Relaxed structures from a DFT study of W on Co's site at the prismatic ⟨a⟩ edge dislocation in Co (P63/mmc)

They can include metastable forms and reference structures, such as a clean host or a free molecule. Learned potentials proposed many of the starting structures, and made any amorphous part.

The defect in the dipole's cell (Co647W, net moment 1068.5 μB), relaxed in RPBE with the first 420 atoms held:
648
Lattice="34.2018 0 0 1.196 26.1624 0 0 0 8.156" pbc="T T T"
Co 17.907 1.325 0.001
Co 15.282 1.448 0.001
Co 33.582 1.363 0.001
Co 2.027 1.491 0.001
Co 4.681 1.609 0.001
Co 12.645 1.569 0.001
Co 7.336 1.68 0.001
Co 10.004 1.654 0.001
Co 21.863 3.33 0.001
Co 19.279 3.416 0.001
Co 32.184 3.433 0.001
Co 0.604 3.548 0.001
Co 16.681 3.523 0.001
Co 14.055 3.643 0.001
Co 3.256 3.677 0.001
Co 5.948 3.788 0.001
Co 8.689 3.794 0.001
Co 11.393 3.764 0.001
Co 20.625 5.539 0.001
Co 23.17 5.476 0.001
Co 25.712 5.454 0
Co 28.258 5.478 0
Co 30.814 5.542 0
Co 18.069 5.632 0.001
Co 33.387 5.639 0
Co 15.489 5.74 0.001
Co 1.791 5.756 0
Co 4.462 5.893 0
Co 12.86 5.859 0.001
Co 7.307 5.96 0.001
Co 10.089 5.976 0.001
Co 24.451 7.643 0
Co 26.961 7.641 0
Co 21.945 7.691 0.001
Co 29.471 7.686 0
Co 19.448 7.778 0.001
Co 31.973 7.774 0
Co 16.964 7.889 0.001
Co 34.456 7.896 0.001
Co 14.511 8.026 0.001
Co 2.693 8.055 0.001
Co 12.108 8.194 0.001
Co 5.075 8.252 0.001
Co 7.418 8.374 0.002
Co 9.756 8.363 0.001
Co 25.699 9.824 0
Co 28.177 9.848 0
Co 20.755 9.941 0.001
Co 23.222 9.857 0
Co 30.647 9.928 0
Co 33.101 10.05 0.001
Co 18.301 10.056 0.001
Co 1.332 10.203 0.001
Co 15.864 10.191 0.001
Co 13.442 10.341 0.001
Co 3.75 10.373 0.001
Co 6.172 10.517 0.001
Co 11.025 10.488 0.001
Co 8.597 10.565 0.001
Co 19.579 12.227 0.001
Co 17.148 12.363 0.001
Co 34.24 12.359 0.001
Co 2.466 12.515 0.001
Co 14.72 12.501 0.001
Co 4.905 12.645 0.001
Co 12.286 12.629 0.001
Co 7.365 12.718 0.001
Co 9.833 12.71 0.001
Co 18.404 14.535 0.001
Co 1.202 14.665 0.001
Co 15.973 14.668 0.001
Co 3.648 14.791 0.001
Co 13.531 14.785 0.001
Co 6.114 14.875 0.001
Co 8.594 14.902 0.001
Co 11.071 14.87 0.001
Co 17.246 16.829 0.001
Co 2.369 16.935 0.001
Co 14.794 16.94 0.001
Co 4.845 17.024 0.001
Co 12.322 17.026 0.001
Co 7.337 17.072 0.001
Co 9.833 17.072 0.001
Co 16.109 19.079 0.001
Co 3.535 19.158 0.001
Co 6.054 19.223 0.001
Co 8.577 19.248 0.001
Co 11.097 19.229 0.001
Co 13.61 19.169 0.001
Co 4.732 21.344 0.001
Co 14.95 21.284 0.001
Co 7.291 21.399 0.001
Co 9.845 21.406 0.001
Co 12.396 21.365 0.001
Co 3.377 23.429 0.001
Co 16.319 23.366 0.001
Co 5.975 23.517 0.001
Co 11.141 23.542 0.001
Co 13.726 23.47 0.001
Co 8.561 23.56 0.001
Co 17.711 25.425 0.001
Co 1.986 25.481 0.001
Co 15.089 25.548 0.001
Co 4.62 25.599 0.001
Co 12.473 25.646 0.001
Co 7.243 25.683 0.001
Co 9.857 25.705 0.001
Co 16.566 0.744 2.04
Co 0.731 0.806 2.04
Co 3.376 0.924 2.04
Co 13.939 0.867 2.04
Co 6.025 1.021 2.04
Co 8.662 1.047 2.04
Co 11.309 0.97 2.04
Co 20.552 2.698 2.04
Co 30.901 2.732 2.04
Co 17.96 2.802 2.04
Co 33.513 2.845 2.04
Co 15.352 2.922 2.04
Co 1.942 2.969 2.04
Co 12.724 3.042 2.04
Co 4.597 3.087 2.04
Co 10.064 3.137 2.04
Co 7.308 3.195 2.04
Co 21.884 4.802 2.04
Co 24.435 4.759 2.039
Co 26.988 4.764 2.04
Co 29.547 4.817 2.04
Co 19.329 4.884 2.04
Co 32.116 4.905 2.04
Co 0.498 5.011 2.04
Co 16.766 4.986 2.04
Co 3.113 5.12 2.04
Co 14.178 5.092 2.04
Co 5.794 5.2 2.04
Co 8.76 5.176 2.04
Co 11.54 5.184 2.04
Co 23.183 6.936 2.039
Co 25.704 6.915 2.039
Co 28.227 6.94 2.039
Co 20.671 6.998 2.04
Co 30.746 7.003 2.039
Co 18.172 7.089 2.04
Co 33.251 7.098 2.04
Co 1.523 7.213 2.04
Co 15.695 7.195 2.04
Co 3.937 7.349 2.04
Co 13.263 7.314 2.04
Co 10.896 7.438 2.04
Co 6.281 7.463 2.041
Co 8.582 7.479 2.041
Co 21.96 9.141 2.04
Co 24.448 9.093 2.039
Co 26.944 9.091 2.039
Co 29.437 9.137 2.039
Co 19.489 9.227 2.04
Co 31.914 9.225 2.04
Co 17.037 9.339 2.04
Co 34.367 9.346 2.04
Co 2.593 9.495 2.04
Co 14.605 9.47 2.04
Co 12.192 9.616 2.04
Co 5.001 9.655 2.04
Co 9.791 9.741 2.04
Co 7.399 9.761 2.041
Co 20.752 11.383 2.04
Co 18.31 11.501 2.04
Co 33.081 11.494 2.04
Co 1.31 11.644 2.04
Co 15.879 11.634 2.04
Co 3.734 11.798 2.04
Co 13.454 11.774 2.04
Co 6.161 11.919 2.04
Co 11.028 11.897 2.04
Co 8.596 11.958 2.04
Co 17.136 13.806 2.04
Co 14.705 13.942 2.04
Co 2.472 13.952 2.04
Co 4.911 14.076 2.04
Co 7.362 14.142 2.04
Co 9.819 14.136 2.04
Co 12.267 14.062 2.04
Co 15.982 16.112 2.04
Co 3.635 16.233 2.04
Co 13.528 16.227 2.04
Co 6.105 16.314 2.04
Co 8.584 16.34 2.04
Co 11.061 16.309 2.04
Co 14.834 18.39 2.04
Co 4.811 18.475 2.04
Co 7.321 18.523 2.04
Co 9.83 18.522 2.04
Co 12.336 18.475 2.04
Co 16.21 20.536 2.04
Co 3.465 20.619 2.04
Co 13.654 20.628 2.04
Co 6.022 20.685 2.04
Co 8.568 20.71 2.04
Co 11.11 20.689 2.04
Co 4.695 22.818 2.04
Co 12.416 22.836 2.04
Co 14.999 22.752 2.04
Co 7.276 22.873 2.04
Co 9.846 22.879 2.04
Co 16.37 24.843 2.04
Co 3.33 24.912 2.04
Co 5.953 25.005 2.04
Co 8.555 25.049 2.04
Co 11.148 25.03 2.04
Co 13.756 24.95 2.04
Co 17.907 1.325 4.079
Co 15.282 1.448 4.079
Co 33.582 1.363 4.079
Co 2.027 1.491 4.079
Co 4.681 1.609 4.079
Co 12.645 1.569 4.079
Co 7.336 1.68 4.079
Co 10.004 1.654 4.079
Co 21.863 3.33 4.079
Co 19.279 3.416 4.079
Co 32.184 3.433 4.079
Co 0.604 3.548 4.078
Co 16.681 3.523 4.079
Co 14.055 3.643 4.079
Co 3.256 3.677 4.079
Co 5.948 3.788 4.079
Co 8.689 3.794 4.079
Co 11.393 3.764 4.079
Co 20.625 5.539 4.079
Co 23.17 5.476 4.079
Co 25.712 5.454 4.078
Co 28.258 5.478 4.078
Co 30.814 5.542 4.078
Co 18.069 5.632 4.079
Co 33.387 5.639 4.078
Co 15.489 5.74 4.079
Co 1.791 5.756 4.078
Co 4.462 5.893 4.078
Co 12.86 5.859 4.079
Co 7.307 5.96 4.079
Co 10.089 5.976 4.079
Co 24.451 7.643 4.078
Co 26.961 7.641 4.078
Co 21.945 7.691 4.079
Co 29.471 7.686 4.078
Co 19.448 7.778 4.079
Co 31.973 7.774 4.078
Co 16.964 7.889 4.079
Co 34.456 7.897 4.079
Co 14.511 8.026 4.079
Co 2.693 8.055 4.079
Co 12.108 8.194 4.079
Co 5.075 8.252 4.079
Co 7.418 8.374 4.08
Co 9.756 8.363 4.079
Co 25.699 9.824 4.078
Co 28.177 9.848 4.078
Co 20.755 9.941 4.079
Co 23.222 9.857 4.078
Co 30.647 9.928 4.078
Co 33.101 10.05 4.079
Co 18.301 10.056 4.079
Co 1.332 10.203 4.079
Co 15.864 10.191 4.079
Co 13.442 10.341 4.079
Co 3.75 10.373 4.079
Co 6.172 10.517 4.079
Co 11.025 10.488 4.079
Co 8.597 10.565 4.079
Co 19.579 12.227 4.079
Co 17.148 12.363 4.079
Co 34.24 12.359 4.079
Co 2.466 12.515 4.079
Co 14.72 12.501 4.079
Co 4.905 12.645 4.079
Co 12.286 12.629 4.079
Co 7.365 12.718 4.079
Co 9.833 12.71 4.079
Co 18.404 14.535 4.079
Co 1.202 14.665 4.079
Co 15.973 14.668 4.079
Co 3.648 14.791 4.079
Co 13.531 14.785 4.079
Co 6.114 14.875 4.079
Co 8.594 14.902 4.079
Co 11.071 14.87 4.079
Co 17.246 16.829 4.079
Co 2.369 16.935 4.079
Co 14.794 16.94 4.079
Co 4.845 17.024 4.079
Co 12.322 17.026 4.079
Co 7.337 17.072 4.079
Co 9.833 17.072 4.079
Co 16.109 19.079 4.079
Co 3.535 19.158 4.079
Co 6.054 19.223 4.079
Co 8.577 19.248 4.079
Co 11.097 19.229 4.079
Co 13.61 19.169 4.079
Co 4.732 21.344 4.079
Co 14.95 21.284 4.079
Co 7.291 21.399 4.079
Co 9.845 21.406 4.079
Co 12.396 21.365 4.079
Co 3.377 23.429 4.079
Co 16.319 23.366 4.079
Co 5.975 23.517 4.079
Co 11.141 23.542 4.079
Co 13.726 23.47 4.079
Co 8.561 23.56 4.079
Co 17.711 25.425 4.079
Co 1.986 25.481 4.079
Co 15.089 25.548 4.079
Co 4.62 25.599 4.079
Co 12.473 25.646 4.079
Co 7.243 25.683 4.079
Co 9.857 25.705 4.079
Co 16.566 0.744 6.118
Co 0.731 0.806 6.118
Co 3.376 0.924 6.118
Co 13.939 0.867 6.118
Co 6.025 1.021 6.118
Co 8.662 1.047 6.118
Co 11.309 0.97 6.118
Co 20.552 2.698 6.118
Co 30.901 2.732 6.118
Co 17.96 2.802 6.118
Co 33.513 2.845 6.118
Co 15.352 2.922 6.118
Co 1.942 2.969 6.118
Co 12.724 3.042 6.118
Co 4.597 3.087 6.118
Co 10.064 3.137 6.118
Co 7.308 3.195 6.118
Co 21.884 4.802 6.118
Co 24.435 4.759 6.117
Co 26.988 4.764 6.118
Co 29.547 4.817 6.118
Co 19.329 4.884 6.118
Co 32.116 4.905 6.118
Co 0.498 5.011 6.118
Co 16.766 4.986 6.118
Co 3.113 5.12 6.118
Co 14.178 5.092 6.118
Co 5.794 5.2 6.118
Co 8.76 5.176 6.118
Co 11.54 5.184 6.118
Co 23.183 6.936 6.117
Co 25.704 6.915 6.117
Co 28.227 6.94 6.117
Co 20.671 6.998 6.118
Co 30.746 7.003 6.117
Co 18.172 7.089 6.118
Co 33.251 7.098 6.118
Co 1.523 7.213 6.118
Co 15.695 7.195 6.118
Co 3.937 7.349 6.118
Co 13.263 7.314 6.118
Co 10.896 7.438 6.118
Co 6.281 7.463 6.119
Co 8.582 7.479 6.119
Co 21.96 9.141 6.118
Co 24.448 9.093 6.117
Co 26.944 9.091 6.117
Co 29.437 9.137 6.117
Co 19.489 9.227 6.118
Co 31.914 9.225 6.118
Co 17.037 9.339 6.118
Co 34.367 9.346 6.118
Co 2.593 9.495 6.118
Co 14.605 9.47 6.118
Co 12.192 9.616 6.118
Co 5.001 9.655 6.118
Co 9.791 9.741 6.118
Co 7.399 9.761 6.119
Co 20.752 11.383 6.118
Co 18.31 11.501 6.118
Co 33.081 11.494 6.118
Co 1.31 11.644 6.118
Co 15.879 11.634 6.118
Co 3.734 11.798 6.118
Co 13.454 11.774 6.118
Co 6.161 11.919 6.118
Co 11.028 11.897 6.118
Co 8.596 11.958 6.118
Co 17.136 13.806 6.118
Co 14.705 13.942 6.118
Co 2.472 13.952 6.118
Co 4.911 14.076 6.118
Co 7.362 14.142 6.118
Co 9.819 14.136 6.118
Co 12.267 14.062 6.118
Co 15.982 16.112 6.118
Co 3.635 16.233 6.118
Co 13.528 16.227 6.118
Co 6.105 16.314 6.118
Co 8.584 16.34 6.118
Co 11.061 16.309 6.118
Co 14.834 18.39 6.118
Co 4.811 18.475 6.118
Co 7.321 18.523 6.118
Co 9.83 18.522 6.118
Co 12.336 18.475 6.118
Co 16.21 20.536 6.118
Co 3.465 20.619 6.118
Co 13.654 20.628 6.118
Co 6.022 20.685 6.118
Co 8.568 20.71 6.118
Co 11.11 20.689 6.118
Co 4.695 22.818 6.118
Co 12.416 22.836 6.118
Co 14.999 22.752 6.118
Co 7.276 22.873 6.118
Co 9.846 22.879 6.118
Co 16.37 24.843 6.118
Co 3.33 24.912 6.118
Co 5.953 25.005 6.118
Co 8.555 25.049 6.118
Co 11.148 25.03 6.118
Co 13.756 24.95 6.118
Co 23.132 1.133 0.001
Co 25.722 1.108 0.001
Co 28.319 1.149 0.001
Co 20.519 1.222 0
Co 30.947 1.248 0
Co 24.434 3.284 0
Co 27.002 3.288 0.001
Co 29.581 3.341 0.001
Co 24.463 12.029 0
Co 26.92 12.02 0
Co 22.016 12.107 0.001
Co 29.372 12.083 0
Co 31.811 12.205 0.001
Co 25.688 14.205 0
Co 28.123 14.239 -0.001
Co 23.256 14.274 0.002
Co 20.83 14.397 0.001
Co 30.551 14.359 0.002
Co 32.974 14.514 0.001
Co 24.496 16.431 0.004
Co 26.888 16.398 0.001
Co 29.286 16.502 0.006
Co 22.093 16.557 0.001
Co 19.679 16.7 0.001
Co 31.694 16.662 0
Co 34.12 16.813 0.001
Co 23.396 18.733 0
Co 30.357 18.809 0.001
Co 21.024 18.856 0.003
Co 32.765 18.947 0.002
Co 18.587 18.972 0.001
Co 1.033 19.063 0.001
Co 22.711 20.989 0.001
Co 31.174 21.044 0.001
Co 20.09 21.076 0.002
Co 17.51 21.182 0.001
Co 33.784 21.15 0.002
Co 2.164 21.257 0.001
Co 26.951 22.915 0.008
Co 24.185 23.047 0.003
Co 21.538 23.135 0
Co 29.686 23.077 0.002
Co 18.92 23.249 0.001
Co 32.34 23.195 0
Co 34.968 23.317 0.001
Co 25.615 25.106 0.002
Co 28.241 25.123 0.002
Co 22.956 25.206 0.001
Co 30.902 25.237 0
Co 20.331 25.307 0.001
Co 33.548 25.357 0.001
Co 21.8 0.528 2.04
Co 24.421 0.457 2.04
Co 27.03 0.474 2.04
Co 19.186 0.624 2.04
Co 29.659 0.566 2.04
Co 32.292 0.681 2.04
Co 23.138 2.623 2.04
Co 25.717 2.602 2.04
Co 28.301 2.642 2.04
Co 23.211 11.297 2.039
Co 25.687 11.262 2.039
Co 28.168 11.286 2.039
Co 30.635 11.368 2.039
Co 26.917 13.443 2.039
Co 21.997 13.542 2.04
Co 24.448 13.455 2.039
Co 29.38 13.512 2.039
Co 31.819 13.644 2.04
Co 19.564 13.669 2.04
Co 34.246 13.8 2.04
Co 25.687 15.595 2.039
Co 28.118 15.635 2.039
Co 23.26 15.688 2.04
Co 20.844 15.832 2.04
Co 30.538 15.786 2.04
Co 18.421 15.979 2.04
Co 32.955 15.955 2.04
Co 1.184 16.108 2.04
Co 24.548 17.816 2.04
Co 26.882 17.759 2.04
Co 29.214 17.914 2.04
Co 22.187 17.983 2.04
Co 19.776 18.145 2.04
Co 31.595 18.102 2.04
Co 17.319 18.279 2.04
Co 34.032 18.262 2.04
Co 2.31 18.386 2.04
Co 24.116 20.184 2.041
W 26.952 20.236 2.041
Co 21.402 20.312 2.04
Co 29.844 20.263 2.041
Co 18.781 20.427 2.04
Co 32.491 20.404 2.04
Co 35.097 20.521 2.04
Co 22.862 22.416 2.04
Co 25.536 22.386 2.041
Co 28.355 22.396 2.041
Co 20.213 22.526 2.04
Co 31.029 22.492 2.041
Co 17.595 22.646 2.04
Co 33.676 22.613 2.04
Co 2.094 22.728 2.04
Co 24.253 24.531 2.04
Co 26.933 24.476 2.04
Co 21.621 24.606 2.04
Co 29.606 24.566 2.041
Co 18.991 24.723 2.04
Co 32.254 24.673 2.04
Co 34.898 24.798 2.04
Co 23.132 1.133 4.079
Co 25.722 1.109 4.079
Co 28.319 1.149 4.079
Co 20.519 1.222 4.08
Co 30.947 1.248 4.08
Co 24.434 3.285 4.079
Co 27.002 3.288 4.079
Co 29.581 3.341 4.079
Co 24.463 12.029 4.079
Co 26.92 12.019 4.078
Co 22.016 12.107 4.079
Co 29.372 12.083 4.078
Co 31.811 12.205 4.079
Co 25.688 14.205 4.078
Co 28.123 14.239 4.079
Co 23.256 14.274 4.078
Co 20.83 14.397 4.079
Co 30.551 14.359 4.077
Co 32.974 14.514 4.079
Co 24.496 16.431 4.076
Co 26.888 16.397 4.079
Co 29.286 16.501 4.073
Co 22.093 16.557 4.079
Co 19.68 16.7 4.079
Co 31.694 16.662 4.08
Co 34.12 16.813 4.079
Co 23.396 18.732 4.081
Co 25.716 18.681 4.092
Co 28.015 18.687 4.106
Co 30.357 18.808 4.08
Co 21.024 18.856 4.078
Co 32.765 18.947 4.078
Co 18.587 18.972 4.079
Co 1.034 19.063 4.079
Co 22.711 20.989 4.08
Co 25.411 20.976 4.087
Co 28.52 20.952 4.083
Co 31.174 21.044 4.08
Co 20.09 21.076 4.079
Co 17.51 21.182 4.079
Co 33.784 21.15 4.079
Co 2.164 21.257 4.079
Co 26.951 22.915 4.073
Co 24.184 23.046 4.079
Co 21.538 23.135 4.08
Co 29.686 23.077 4.079
Co 18.92 23.249 4.079
Co 32.34 23.195 4.08
Co 34.968 23.317 4.079
Co 25.615 25.106 4.079
Co 28.241 25.123 4.079
Co 22.957 25.206 4.08
Co 30.902 25.237 4.08
Co 20.331 25.307 4.079
Co 33.548 25.357 4.08
Co 21.803 0.523 6.118
Co 24.422 0.451 6.118
Co 27.03 0.468 6.118
Co 19.187 0.623 6.118
Co 29.656 0.561 6.118
Co 32.291 0.68 6.118
Co 23.139 2.621 6.118
Co 25.718 2.6 6.118
Co 28.301 2.64 6.118
Co 23.211 11.297 6.117
Co 25.688 11.262 6.117
Co 28.168 11.286 6.117
Co 30.635 11.368 6.117
Co 26.917 13.443 6.117
Co 21.998 13.541 6.118
Co 24.449 13.456 6.117
Co 29.379 13.513 6.117
Co 31.82 13.642 6.118
Co 19.564 13.669 6.118
Co 34.246 13.799 6.118
Co 25.689 15.599 6.117
Co 28.115 15.641 6.117
Co 23.261 15.684 6.118
Co 20.844 15.832 6.118
Co 30.537 15.78 6.118
Co 18.42 15.979 6.118
Co 32.955 15.954 6.118
Co 1.184 16.108 6.118
Co 24.534 17.8 6.118
Co 26.875 17.785 6.118
Co 29.229 17.887 6.118
Co 22.18 17.982 6.118
Co 19.775 18.145 6.118
Co 31.601 18.101 6.118
Co 17.318 18.278 6.118
Co 34.033 18.262 6.118
Co 2.31 18.386 6.118
Co 24.124 20.171 6.118
Co 26.947 20.219 6.12
Co 29.829 20.245 6.119
Co 21.402 20.311 6.118
Co 18.782 20.427 6.118
Co 32.491 20.403 6.119
Co 35.096 20.522 6.118
Co 22.869 22.406 6.118
Co 25.56 22.366 6.119
Co 28.332 22.368 6.119
Co 20.213 22.526 6.118
Co 31.021 22.479 6.119
Co 17.595 22.646 6.118
Co 33.676 22.612 6.118
Co 2.095 22.728 6.118
Co 24.264 24.515 6.118
Co 26.934 24.464 6.118
Co 29.595 24.549 6.119
Co 21.624 24.603 6.118
Co 18.992 24.722 6.118
Co 32.251 24.669 6.118
Co 34.897 24.798 6.118
Co 25.716 18.681 8.143
Co 28.015 18.687 8.129
Co 25.411 20.976 8.151
Co 28.521 20.952 8.155
